Relaxed structures from a DFT study of gaseous TaF5(CO); name: carbonylpentafluorotantalum

They can include metastable forms and fragments. An ion may have rearranged or come apart. Learned potentials proposed many of the starting structures.

The neutral form of TaF5(CO) (1 C, 5 F, 1 O and 1 Ta atoms, singlet), relaxed in ωB97X-D3(BJ):
8
pbc="F F F"
Ta 0.04 0.431 -0.575
F 0.154 1.54 -2.042
F -1.408 -0.667 -1.06
F -1.149 1.397 0.519
F 1.182 -0.972 -1.089
F 1.445 1.094 0.487
C -0.104 -1.077 1.433
O -0.159 -1.746 2.327

The cation of TaF5(CO) (1 C, 5 F, 1 O and 1 Ta atoms, charge +1, doublet), relaxed in ωB97X-D3(BJ):
8
pbc="F F F"
Ta -0.26 0.802 0.751
F -0.536 1.828 -0.726
F 0.877 -2.263 -2.263
F -1.426 -0.568 1.052
F 1.452 0.578 1.323
F -0.847 1.949 2.023
C 0.256 -1.703 -1.312
O 0.483 -0.623 -0.848

The anion of TaF5(CO) (1 C, 5 F, 1 O and 1 Ta atoms, charge -1, doublet), relaxed in ωB97X-D3(BJ):
8
pbc="F F F"
Ta 0.148 0.327 -0.33
F 0.725 1.617 -1.638
F -1.574 0.423 -1.233
F -0.468 1.524 1.031
F 0.58 -1.283 -1.271
F 1.968 0.447 0.352
C -0.512 -1.139 1.154
O -0.867 -1.916 1.935

The neutral form of TaF4(CO) (1 C, 4 F, 1 O and 1 Ta atoms, doublet), relaxed in ωB97X-D3(BJ):
7
pbc="F F F"
Ta -0.484 -0.059 0.324
F -0.225 -1.878 -0.053
F -0.896 1.587 -0.477
F -2.259 -0.325 0.912
F 0.389 0.301 1.948
C 1.335 0.152 -0.93
O 2.141 0.221 -1.725

The cation of TaF4(CO) (1 C, 4 F, 1 O and 1 Ta atoms, charge +1, singlet), relaxed in ωB97X-D3(BJ):
7
pbc="F F F"
Ta -0.654 -0.081 0.394
F -0.505 -1.728 -0.363
F -1.097 1.286 -0.722
F -2.189 -0.271 1.334
F 0.521 0.308 1.727
C 1.487 0.184 -0.902
O 2.437 0.303 -1.468

The anion of TaF4(CO) (1 C, 4 F, 1 O and 1 Ta atoms, charge -1, triplet), relaxed in ωB97X-D3(BJ):
7
pbc="F F F"
Ta -0.318 -0.033 0.31
F -0.365 -1.918 0.792
F -0.986 1.781 0.529
F -1.963 -0.379 -0.669
F 0.591 0.243 2.008
C 1.098 0.108 -1.072
O 1.944 0.198 -1.898
